Relaxed structures: I4/mcm CuAl2(101) on P42/mnm V8N(210)

5 cells of CuAl2(101) on 2 of V8N(210), with [010] along [001]; the film is strained by +1.1% and −1.4% in the plane and +0.2% along its normal. The learned potential PET-MAD placed the film on the substrate, for up to three pairs of terminations. DFT then relaxed up to 6 Å on each side of the interface, with the rest of the substrate held and the rest of the film rigid, and the same atoms of each slab alone.

The interface (70 Al, 35 Cu, 12 N and 96 V atoms), relaxed in r2SCAN+rVV10:
213
Lattice="-5.9077 0 0 -2.9538 -19.3925 0 0 0 38.4" pbc="T T F"
V -7.382 -12.286 7.32
V -4.428 -12.286 7.32
N -5.908 -3.985 7.36
N -2.954 -3.985 7.36
V -4.428 -2.633 7.391
V -1.474 -2.633 7.391
V -7.387 -14.922 8.001
V -4.433 -14.922 8.001
V -4.429 -5.123 8.058
V -1.475 -5.123 8.058
V -5.908 -0.6 8.099
V -2.954 -0.6 8.099
V -5.911 -10.371 8.25
V -2.957 -10.371 8.25
V -4.439 -7.768 8.691
V -1.485 -7.768 8.691
V -7.386 -18.094 8.908
V -4.433 -18.094 8.908
V -5.908 -13.186 9.017
V -2.954 -13.186 9.017
N -4.436 -9.555 9.331
N -1.482 -9.555 9.331
V -5.904 -3.329 9.304
V -2.951 -3.329 9.304
V -5.911 -16.125 9.514
V -2.957 -16.125 9.514
V -5.91 -6.265 9.939
V -2.956 -6.265 9.939
V -4.431 -1.397 9.974
V -1.477 -1.397 9.974
V -7.385 -11.425 10.055
V -4.432 -11.425 10.055
V -5.913 -9.211 10.7
V -2.959 -9.211 10.7
V -5.907 -18.85 10.789
V -2.953 -18.85 10.789
V -7.387 -14.218 10.915
V -4.433 -14.218 10.915
V -4.43 -4.399 10.97
V -1.476 -4.399 10.97
N -5.911 -15.526 11.346
N -2.957 -15.526 11.346
V -4.433 -7.265 11.745
V -1.479 -7.265 11.745
V -7.388 -16.838 11.761
V -4.434 -16.838 11.761
V -5.908 -12.162 11.909
V -2.954 -12.162 11.909
V -5.908 -2.379 11.981
V -2.954 -2.379 11.981
V -7.385 -10.253 12.742
V -4.431 -10.253 12.742
V -4.431 -0.112 12.672
V -1.477 -0.112 12.672
V -5.908 -5.42 12.771
V -2.954 -5.42 12.771
V -5.907 -14.92 13.177
V -2.953 -14.913 13.169
N -4.433 -1.926 13.293
N -1.477 -1.925 13.296
V -5.915 -8.358 13.37
V -2.956 -8.357 13.361
V -5.9 -17.856 13.823
V -2.949 -17.86 13.826
V -7.388 -13.011 13.801
V -4.434 -13.023 13.816
V -4.435 -3.751 13.892
V -1.478 -3.751 13.886
V -5.906 -1.502 14.63
V -2.958 -1.505 14.622
V -5.914 -11.12 14.667
V -2.965 -11.119 14.659
V -7.363 -15.992 14.807
V -4.426 -15.984 14.816
V -1.483 -6.452 14.777
V -4.439 -6.449 14.771
N -2.963 -7.754 15.185
N -5.917 -7.749 15.198
V -4.44 -9.112 15.465
V -1.487 -9.108 15.515
V -7.378 -18.913 15.665
V -4.419 -18.907 15.673
V -5.913 -4.445 15.747
V -2.969 -4.45 15.742
V -5.89 -13.972 15.849
V -2.965 -13.97 15.819
V -2.941 -16.963 16.547
V -7.384 -11.716 16.536
V -5.859 -16.979 16.649
V -4.461 -11.724 16.588
V -4.448 -2.549 16.638
V -1.488 -2.539 16.636
V -5.896 -7.338 17.05
V -2.985 -7.33 17.032
N -7.395 -13.522 17.149
N -4.446 -13.577 17.183
V -2.968 -0.614 17.268
V -5.892 -0.595 17.353
V -3.042 -9.957 17.455
V -5.906 -9.941 17.57
V -4.45 -5.362 17.628
V -1.484 -5.419 17.576
V -7.41 -15.352 17.694
V -4.268 -15.345 17.9
V -2.966 -13.073 18.397
Al -4.437 -18.097 18.51
Al -7.337 -17.96 18.54
V -5.947 -13.201 18.481
V -2.863 -3.655 18.463
V -6.066 -3.612 18.514
Cu -4.381 -8.318 19.049
Al -1.576 -8.489 19.136
Cu -7.452 -11.044 19.277
Al -4.416 -1.737 19.261
Al -4.391 -11.063 19.436
Al -1.584 -1.489 19.43
Cu -5.89 -16.093 19.621
Al -5.882 -6.297 19.614
Al -2.948 -6.253 19.571
Cu -8.69 -19.168 20.066
Al -7.866 -14.689 20.144
Cu -4.575 -4.359 20.302
Al -4.544 -14.11 20.436
Al -3.694 -16.733 20.799
Cu -5.967 -9.524 20.938
Cu -2.813 -12.515 21.029
Al -1.214 -4.097 20.969
Al -6.307 -12.179 21.14
Al -4.115 -7.86 21.431
Cu -5.847 -1.884 21.399
Al -3.647 -0.51 21.406
Cu -6.006 -17.529 21.551
Al -1.162 -7.248 21.791
Cu -3.034 -5.53 21.81
Al -3.967 -19.017 22.116
Al -3.962 -10.68 22.092
Al -6.353 -15.166 22.226
Al -3.797 -3.223 22.213
Cu -2.91 -14.927 22.557
Al -5.148 -5.753 23.038
Al -4.652 -13.213 23.142
Al -1.904 -9.471 23.086
Al -7.952 -17.321 23.156
Al -1.917 -1.843 23.21
Cu -5.97 -11.069 23.401
Cu -5.935 -3.374 23.404
Cu -5.986 -18.885 23.522
Al -1.969 -12.658 23.547
Cu -3.011 -7.202 23.516
Al -4.827 -16.606 23.75
Al -5.01 -1.068 23.819
Al -5.024 -8.772 23.851
Al -1.991 -4.868 23.858
Al -3.908 -18.891 24.986
Al -6.862 -15.013 24.986
Al -3.908 -11.134 24.986
Al -6.862 -7.256 24.986
Al -3.908 -3.377 24.986
Cu -2.973 -16.538 25.323
Cu -5.927 -12.659 25.323
Cu -2.973 -8.781 25.323
Cu -5.927 -4.902 25.323
Cu -2.973 -1.024 25.323
Al -6.867 -18.065 25.66
Al -3.914 -14.187 25.66
Al -6.867 -10.308 25.66
Al -3.914 -6.429 25.66
Al -0.96 -2.551 25.66
Al -4.987 -16.544 26.848
Al -2.033 -12.666 26.848
Al -4.987 -8.787 26.848
Al -2.033 -4.909 26.848
Al -4.987 -1.03 26.848
Cu -2.982 -18.073 27.176
Cu -5.935 -14.194 27.176
Cu -2.982 -10.316 27.176
Cu -5.935 -6.437 27.176
Cu -2.982 -2.559 27.176
Al -7.946 -15.712 27.537
Al -4.993 -11.833 27.537
Al -2.039 -7.955 27.537
Al -4.993 -4.076 27.537
Al -2.039 -0.198 27.537
Al -6.896 -18.047 28.703
Al -3.942 -14.168 28.703
Al -6.896 -10.29 28.703
Al -3.942 -6.412 28.703
Al -0.988 -2.533 28.703
Cu -5.91 -15.75 29.044
Cu -2.956 -11.872 29.044
Cu -5.91 -7.993 29.044
Cu -2.956 -4.115 29.044
Cu -5.91 -0.236 29.044
Al -3.932 -17.332 29.408
Al -6.886 -13.453 29.408
Al -3.932 -9.575 29.408
Al -0.978 -5.696 29.408
Al -3.932 -1.818 29.408
Al -7.865 -15.815 30.605
Al -4.911 -11.937 30.605
Al -1.958 -8.058 30.605
Al -4.911 -4.18 30.605
Al -1.958 -0.301 30.605
Cu -5.941 -17.381 30.979
Cu -2.987 -13.502 30.979
Cu -5.941 -9.624 30.979
Cu -2.987 -5.745 30.979
Cu -5.941 -1.867 30.979
Al -7.569 -19.173 31.166
Al -4.615 -15.294 31.166
Al -7.569 -11.416 31.166
Al -4.615 -7.537 31.166
Al -1.661 -3.659 31.166

The slab of P42/mnm V8N(210) alone (12 N and 96 V atoms), relaxed in r2SCAN+rVV10:
108
Lattice="-5.9077 0 0 -2.9538 -19.3925 0 0 0 24" pbc="T T F"
V -7.382 -12.286 6.541
V -4.428 -12.286 6.541
N -5.908 -3.985 6.582
N -2.954 -3.985 6.582
V -4.428 -2.633 6.613
V -1.474 -2.633 6.613
V -7.387 -14.922 7.223
V -4.433 -14.922 7.223
V -4.429 -5.123 7.28
V -1.475 -5.123 7.28
V -5.908 -0.6 7.32
V -2.954 -0.6 7.32
V -5.911 -10.371 7.472
V -2.957 -10.371 7.472
V -4.439 -7.768 7.913
V -1.485 -7.768 7.913
V -7.386 -18.094 8.13
V -4.433 -18.094 8.13
V -5.908 -13.186 8.238
V -2.954 -13.186 8.238
V -5.904 -3.329 8.526
V -2.951 -3.329 8.526
N -4.436 -9.555 8.553
N -1.482 -9.555 8.553
V -5.911 -16.125 8.736
V -2.957 -16.125 8.736
V -5.91 -6.265 9.161
V -2.956 -6.265 9.161
V -4.431 -1.397 9.195
V -1.477 -1.397 9.195
V -7.385 -11.425 9.276
V -4.432 -11.425 9.276
V -5.913 -9.211 9.922
V -2.959 -9.211 9.922
V -5.907 -18.85 10.01
V -2.953 -18.85 10.01
V -7.387 -14.218 10.137
V -4.433 -14.218 10.137
V -4.43 -4.399 10.191
V -1.476 -4.399 10.191
N -5.911 -15.526 10.568
N -2.957 -15.526 10.568
V -7.388 -16.838 10.983
V -4.434 -16.838 10.983
V -4.433 -7.265 10.967
V -1.479 -7.265 10.967
V -5.908 -12.162 11.131
V -2.954 -12.162 11.131
V -5.908 -2.379 11.203
V -2.954 -2.379 11.203
V -4.431 -0.112 11.894
V -1.477 -0.112 11.894
V -7.385 -10.253 11.963
V -4.431 -10.253 11.963
V -5.908 -5.42 11.993
V -2.954 -5.42 11.993
V -5.91 -14.921 12.383
V -2.956 -14.921 12.383
N -4.431 -1.923 12.501
N -1.477 -1.923 12.501
V -5.908 -8.336 12.656
V -2.954 -8.336 12.656
V -5.908 -17.841 13.03
V -2.955 -17.84 13.03
V -7.385 -13.041 13.015
V -4.432 -13.041 13.015
V -4.431 -3.745 13.083
V -1.477 -3.745 13.083
V -5.907 -11.087 13.834
V -2.954 -11.087 13.834
V -5.908 -1.49 13.826
V -2.954 -1.49 13.826
V -7.386 -16.02 14.03
V -4.432 -16.02 14.03
V -4.431 -6.424 14.046
V -1.477 -6.424 14.046
N -5.908 -7.755 14.498
N -2.954 -7.755 14.498
V -4.431 -9.111 14.84
V -1.477 -9.111 14.84
V -7.385 -18.891 14.858
V -4.431 -18.891 14.858
V -5.908 -4.431 14.942
V -2.954 -4.431 14.942
V -5.908 -14.113 15.058
V -2.954 -14.113 15.058
V -7.385 -11.792 15.663
V -4.43 -11.792 15.663
V -4.431 -2.46 15.756
V -1.478 -2.46 15.756
V -5.908 -17 15.884
V -2.954 -17 15.884
V -5.908 -7.16 16.291
V -2.954 -7.16 16.291
N -7.385 -13.612 16.387
N -4.431 -13.612 16.387
V -5.909 -0.435 16.472
V -2.955 -0.435 16.472
V -5.907 -10.314 16.777
V -2.954 -10.313 16.777
V -4.431 -5.188 16.813
V -1.478 -5.188 16.813
V -7.385 -15.41 17.037
V -4.431 -15.411 17.037
V -5.908 -3.286 17.45
V -2.955 -3.285 17.45
V -5.908 -13.034 17.488
V -2.954 -13.037 17.488

The strained slab of I4/mcm CuAl2(101) alone (70 Al and 35 Cu atoms), relaxed in r2SCAN+rVV10:
105
Lattice="-5.9077 0 0 -2.9538 -19.3925 0 0 0 25.6" pbc="T T F"
Al -4.645 -17.878 6.917
Al -7.599 -14 6.917
Al -4.645 -10.122 6.917
Al -1.691 -6.243 6.917
Al -4.645 -2.364 6.917
Cu -5.943 -15.787 7.174
Cu -2.989 -11.908 7.174
Cu -5.943 -8.03 7.173
Cu -2.989 -4.152 7.173
Cu -5.943 -0.273 7.174
Al -7.869 -17.374 7.534
Al -4.915 -13.495 7.534
Al -1.961 -9.617 7.534
Al -4.915 -5.739 7.534
Al -1.962 -1.86 7.534
Al -3.92 -15.841 8.713
Al -6.874 -11.963 8.713
Al -3.92 -8.085 8.713
Al -0.966 -4.206 8.713
Al -3.92 -0.328 8.713
Cu -5.912 -17.399 9.09
Cu -2.958 -13.52 9.09
Cu -5.912 -9.642 9.09
Cu -2.958 -5.764 9.09
Cu -5.912 -1.885 9.09
Al -3.933 -18.965 9.398
Al -6.887 -15.087 9.399
Al -3.933 -11.208 9.398
Al -6.887 -7.33 9.398
Al -3.933 -3.451 9.398
Al -7.948 -17.423 10.581
Al -4.994 -13.544 10.581
Al -2.04 -9.666 10.581
Al -4.994 -5.788 10.581
Al -2.04 -1.909 10.581
Cu -5.941 -18.952 10.944
Cu -2.987 -15.074 10.944
Cu -5.941 -11.195 10.944
Cu -2.987 -7.317 10.944
Cu -5.941 -3.438 10.944
Al -4.996 -16.597 11.284
Al -2.042 -12.718 11.284
Al -4.996 -8.839 11.284
Al -2.042 -4.961 11.284
Al -4.996 -1.083 11.284
Al -3.913 -18.948 12.463
Al -6.866 -15.069 12.463
Al -3.913 -11.191 12.463
Al -6.866 -7.312 12.463
Al -3.913 -3.434 12.463
Cu -2.978 -16.595 12.801
Cu -5.931 -12.716 12.801
Cu -2.978 -8.838 12.801
Cu -5.931 -4.959 12.801
Cu -2.978 -1.081 12.801
Al -6.872 -18.122 13.138
Al -3.918 -14.243 13.138
Al -6.872 -10.365 13.138
Al -3.918 -6.486 13.138
Al -0.964 -2.608 13.138
Al -4.992 -16.601 14.325
Al -2.038 -12.723 14.325
Al -4.992 -8.844 14.325
Al -2.038 -4.966 14.325
Al -4.992 -1.087 14.325
Cu -2.986 -18.13 14.654
Cu -5.94 -14.251 14.654
Cu -2.986 -10.373 14.654
Cu -5.94 -6.494 14.654
Cu -2.986 -2.616 14.654
Al -7.951 -15.769 15.015
Al -4.997 -11.89 15.015
Al -2.043 -8.012 15.015
Al -4.997 -4.133 15.015
Al -2.043 -0.255 15.015
Al -6.9 -18.104 16.181
Al -3.946 -14.225 16.181
Al -6.9 -10.347 16.181
Al -3.946 -6.468 16.181
Al -0.992 -2.59 16.181
Cu -5.915 -15.807 16.522
Cu -2.961 -11.928 16.522
Cu -5.915 -8.05 16.522
Cu -2.961 -4.171 16.522
Cu -5.915 -0.293 16.522
Al -3.936 -17.388 16.886
Al -6.89 -13.51 16.886
Al -3.936 -9.631 16.886
Al -0.983 -5.753 16.886
Al -3.936 -1.874 16.886
Al -7.87 -15.872 18.083
Al -4.916 -11.994 18.083
Al -1.962 -8.115 18.083
Al -4.916 -4.237 18.083
Al -1.962 -0.358 18.083
Cu -5.946 -17.437 18.457
Cu -2.992 -13.559 18.457
Cu -5.946 -9.68 18.457
Cu -2.992 -5.802 18.457
Cu -5.946 -1.923 18.457
Al -7.573 -19.23 18.644
Al -4.619 -15.351 18.644
Al -7.573 -11.473 18.644
Al -4.619 -7.594 18.644
Al -1.665 -3.716 18.644

The interface (70 Al, 35 Cu, 12 N and 96 V atoms), relaxed in r2SCAN+rVV10:
213
Lattice="-5.9077 0 0 -2.9538 -19.3925 0 0 0 38.4" pbc="T T F"
V -4.442 -7.843 7.457
V -1.488 -7.843 7.457
V -7.382 -18.039 7.672
V -4.429 -18.039 7.672
V -5.909 -13.305 7.69
V -2.955 -13.305 7.69
V -5.909 -3.415 7.823
V -2.955 -3.415 7.823
N -4.434 -9.614 7.89
N -1.48 -9.614 7.89
V -5.91 -16.086 8.071
V -2.956 -16.086 8.071
V -7.386 -11.418 8.46
V -4.432 -11.418 8.46
V -5.913 -6.181 8.495
V -2.959 -6.181 8.495
V -4.428 -1.46 8.491
V -1.475 -1.46 8.491
V -5.912 -9.181 9.176
V -2.958 -9.181 9.176
V -5.906 -18.836 9.367
V -2.953 -18.836 9.367
V -7.387 -14.142 9.499
V -4.433 -14.142 9.499
V -4.433 -4.301 9.493
V -1.479 -4.301 9.493
N -5.91 -15.553 9.881
N -2.956 -15.553 9.881
V -7.386 -16.843 10.317
V -4.433 -16.843 10.317
V -4.432 -7.23 10.268
V -1.478 -7.23 10.268
V -5.908 -12.134 10.377
V -2.954 -12.134 10.377
V -5.909 -2.352 10.453
V -2.955 -2.352 10.453
V -7.384 -10.23 11.22
V -4.43 -10.23 11.22
V -4.431 -0.143 11.205
V -1.477 -0.143 11.205
V -5.909 -5.41 11.308
V -2.955 -5.41 11.308
V -5.908 -14.902 11.695
V -2.954 -14.902 11.695
N -4.431 -1.953 11.824
N -1.477 -1.953 11.824
V -5.908 -8.367 11.914
V -2.954 -8.367 11.914
V -5.907 -17.868 12.315
V -2.953 -17.868 12.315
V -7.384 -13.008 12.346
V -4.43 -13.008 12.346
V -4.43 -3.768 12.406
V -1.476 -3.768 12.406
V -5.895 -1.495 13.128
V -2.943 -1.495 13.134
V -5.923 -11.095 13.174
V -2.977 -11.097 13.174
V -4.432 -6.458 13.283
V -1.482 -6.454 13.281
V -7.406 -16.044 13.364
V -4.449 -16.044 13.36
N -5.909 -7.767 13.711
N -2.958 -7.768 13.725
V -7.331 -18.873 14.15
V -4.386 -18.876 14.159
V -4.436 -9.086 14.181
V -1.479 -9.085 14.164
V -5.912 -4.414 14.287
V -2.943 -4.418 14.314
V -5.961 -14.041 14.368
V -3.007 -14.05 14.364
V -7.419 -11.74 15.058
V -4.494 -11.748 15.075
V -1.441 -2.451 15.1
V -4.366 -2.446 15.102
V -2.962 -17.056 15.195
V -5.916 -17.04 15.204
V -5.913 -7.135 15.497
V -2.953 -7.14 15.529
N -7.439 -13.604 15.645
N -4.512 -13.606 15.646
V -5.807 -0.614 15.804
V -2.849 -0.561 15.86
V -5.916 -10.057 16.239
V -2.986 -10.041 16.156
V -4.406 -5.218 16.212
V -1.49 -5.224 16.243
V -7.5 -15.401 16.364
V -4.482 -15.392 16.38
V -3.05 -13.007 16.834
V -6.012 -13.093 16.93
V -5.885 -3.284 16.86
V -2.896 -3.264 17.024
V -4.277 -18.128 17.138
V -7.264 -18.124 17.157
V -4.431 -8.182 17.215
V -1.471 -8.14 17.167
N -5.774 -0.053 17.686
N -5.772 -19.383 17.79
V -7.585 -11.187 17.81
V -5.774 -6.123 17.922
V -4.255 -1.321 17.98
V -1.341 -1.335 18.045
V -6.113 -15.981 18.093
V -4.22 -11.252 18.157
V -3.077 -6.118 18.154
V -3.133 -16.228 18.419
Al -4.458 -13.996 18.845
Al -1.313 -4.184 18.913
Al -7.671 -14.007 18.972
Al -4.606 -3.813 18.959
Al -6.056 -9.57 19.055
Cu -2.811 -9.061 19.127
Al -5.56 -18.182 19.38
Al -8.661 -18.746 19.506
Cu -6.091 -12.289 19.551
Al -4.646 -7.562 19.799
Al -1.34 -6.963 19.776
Cu -2.768 -2.524 19.875
Al -2.352 -11.233 20.274
Al -5.788 -15.455 20.638
Cu -5.357 -5.448 20.594
Cu -7.694 -16.978 20.896
Al -3.067 -4.73 20.916
Al -4.633 -1.523 21.032
Al -1.384 -0.908 21.038
Cu -3.235 -14.934 21.071
Al -4.312 -12.68 21.231
Cu -0.695 -3.371 21.276
Al -7.25 -8.93 21.409
Cu -6.191 -18.868 21.532
Cu -3.044 -7.197 21.52
Cu -6.122 -11.077 21.567
Al -4.161 -9.559 21.592
Al -4.099 -17.293 21.778
Al -7.119 -13.367 21.774
Al -1.081 -5.706 22.282
Al -8.142 -18.812 22.969
Al -2.282 -11.028 23.033
Al -5.034 -7.286 22.991
Al -2.463 -3.003 22.997
Al -5.125 -14.878 23.076
Cu -6.135 -1.75 23.149
Cu -6.156 -17.202 23.249
Cu -3.162 -13.423 23.278
Cu -3.262 -5.54 23.309
Al -8.136 -15.732 23.441
Cu -6.082 -9.538 23.384
Al -5.252 -4.033 23.536
Al -5.194 -11.894 23.734
Al -2.244 -0.189 23.685
Al -2.265 -7.959 23.781
Al -4.124 -17.249 24.85
Al -7.078 -13.371 24.85
Al -4.124 -9.492 24.85
Al -1.17 -5.614 24.85
Al -4.124 -1.735 24.85
Cu -6.143 -15.724 25.187
Cu -3.189 -11.846 25.187
Cu -6.143 -7.967 25.187
Cu -3.189 -4.089 25.187
Cu -0.235 -0.21 25.187
Al -7.084 -18.076 25.524
Al -4.13 -14.197 25.524
Al -7.084 -10.319 25.524
Al -4.13 -6.44 25.524
Al -1.176 -2.562 25.524
Al -8.157 -15.718 26.712
Al -5.203 -11.839 26.712
Al -2.249 -7.961 26.712
Al -5.203 -4.082 26.712
Al -2.25 -0.204 26.712
Cu -3.198 -18.068 27.04
Cu -6.152 -14.189 27.04
Cu -3.198 -10.311 27.04
Cu -6.152 -6.432 27.04
Cu -3.198 -2.554 27.04
Al -5.209 -16.55 27.402
Al -2.255 -12.672 27.402
Al -5.209 -8.793 27.402
Al -2.255 -4.915 27.402
Al -5.209 -1.036 27.402
Al -7.112 -18.094 28.568
Al -4.158 -14.215 28.568
Al -7.112 -10.337 28.568
Al -4.158 -6.458 28.568
Al -1.204 -2.58 28.568
Cu -3.173 -16.512 28.908
Cu -6.127 -12.633 28.908
Cu -3.173 -8.755 28.908
Cu -6.127 -4.876 28.908
Cu -3.173 -0.998 28.908
Al -4.148 -18.809 29.273
Al -7.102 -14.93 29.273
Al -4.148 -11.052 29.273
Al -1.194 -7.173 29.273
Al -4.148 -3.295 29.273
Al -5.128 -16.447 30.47
Al -2.174 -12.568 30.47
Al -5.128 -8.69 30.47
Al -2.174 -4.811 30.47
Al -5.128 -0.933 30.47
Cu -6.158 -18.76 30.844
Cu -3.204 -14.881 30.844
Cu -6.158 -11.003 30.844
Cu -3.204 -7.125 30.844
Cu -6.158 -3.246 30.844
Al -7.785 -16.968 31.031
Al -4.831 -13.089 31.031
Al -1.877 -9.211 31.031
Al -4.831 -5.332 31.031
Al -1.877 -1.454 31.031

The slab of P42/mnm V8N(210) alone (12 N and 96 V atoms), relaxed in r2SCAN+rVV10:
108
Lattice="-5.9077 0 0 -2.9538 -19.3925 0 0 0 24" pbc="T T F"
V -4.442 -7.843 6.744
V -1.488 -7.843 6.744
V -7.382 -18.039 6.96
V -4.429 -18.039 6.96
V -5.909 -13.305 6.977
V -2.955 -13.305 6.977
V -5.909 -3.415 7.11
V -2.955 -3.415 7.11
N -4.434 -9.614 7.177
N -1.48 -9.614 7.177
V -5.91 -16.086 7.358
V -2.956 -16.086 7.358
V -7.386 -11.418 7.748
V -4.432 -11.418 7.748
V -5.913 -6.181 7.782
V -2.959 -6.181 7.782
V -4.428 -1.46 7.778
V -1.475 -1.46 7.778
V -5.912 -9.181 8.464
V -2.958 -9.181 8.464
V -5.906 -18.836 8.655
V -2.953 -18.836 8.655
V -7.387 -14.142 8.786
V -4.433 -14.142 8.786
V -4.433 -4.301 8.781
V -1.479 -4.301 8.781
N -5.91 -15.553 9.169
N -2.956 -15.553 9.169
V -7.386 -16.843 9.605
V -4.433 -16.843 9.605
V -4.432 -7.23 9.555
V -1.478 -7.23 9.555
V -5.908 -12.134 9.665
V -2.954 -12.134 9.665
V -5.909 -2.352 9.74
V -2.955 -2.352 9.74
V -7.384 -10.23 10.508
V -4.43 -10.23 10.508
V -4.431 -0.143 10.492
V -1.477 -0.143 10.492
V -5.909 -5.41 10.595
V -2.955 -5.41 10.595
V -5.908 -14.902 10.982
V -2.954 -14.902 10.982
N -4.431 -1.953 11.112
N -1.477 -1.953 11.112
V -5.908 -8.367 11.202
V -2.954 -8.367 11.202
V -5.907 -17.868 11.603
V -2.953 -17.868 11.603
V -7.384 -13.008 11.633
V -4.43 -13.008 11.633
V -4.43 -3.768 11.694
V -1.476 -3.768 11.694
V -5.907 -11.096 12.435
V -2.953 -11.096 12.435
V -5.907 -1.521 12.417
V -2.954 -1.521 12.417
V -7.384 -16.027 12.64
V -4.431 -16.027 12.64
V -4.43 -6.454 12.59
V -1.477 -6.454 12.59
N -5.907 -7.761 13.012
N -2.954 -7.761 13.012
V -7.384 -18.9 13.442
V -4.43 -18.9 13.442
V -4.43 -9.084 13.41
V -1.476 -9.084 13.41
V -5.907 -4.413 13.595
V -2.953 -4.413 13.595
V -5.907 -13.97 13.659
V -2.953 -13.97 13.659
V -7.384 -11.698 14.329
V -4.43 -11.698 14.329
V -4.43 -2.502 14.433
V -1.477 -2.502 14.433
V -5.907 -17.078 14.467
V -2.953 -17.078 14.467
V -5.907 -7.185 14.833
V -2.953 -7.185 14.833
N -7.384 -13.526 14.98
N -4.43 -13.525 14.98
V -5.907 -0.612 15.126
V -2.953 -0.612 15.126
V -5.908 -10.016 15.457
V -2.954 -10.015 15.457
V -4.43 -5.296 15.524
V -1.476 -5.296 15.524
V -7.384 -15.354 15.592
V -4.43 -15.354 15.592
V -5.907 -12.926 16.191
V -2.953 -12.926 16.191
V -7.384 -18.122 16.404
V -4.43 -18.122 16.404
V -5.907 -3.316 16.367
V -2.953 -3.316 16.367
V -4.43 -8.061 16.596
V -1.476 -8.061 16.596
N -5.907 -19.35 17.068
N -2.954 -19.35 17.068
V -7.386 -10.921 17.086
V -4.432 -10.921 17.086
V -4.431 -1.288 17.111
V -1.477 -1.289 17.111
V -5.907 -16.054 17.222
V -2.954 -16.054 17.222
V -5.907 -6.011 17.252
V -2.953 -6.011 17.252
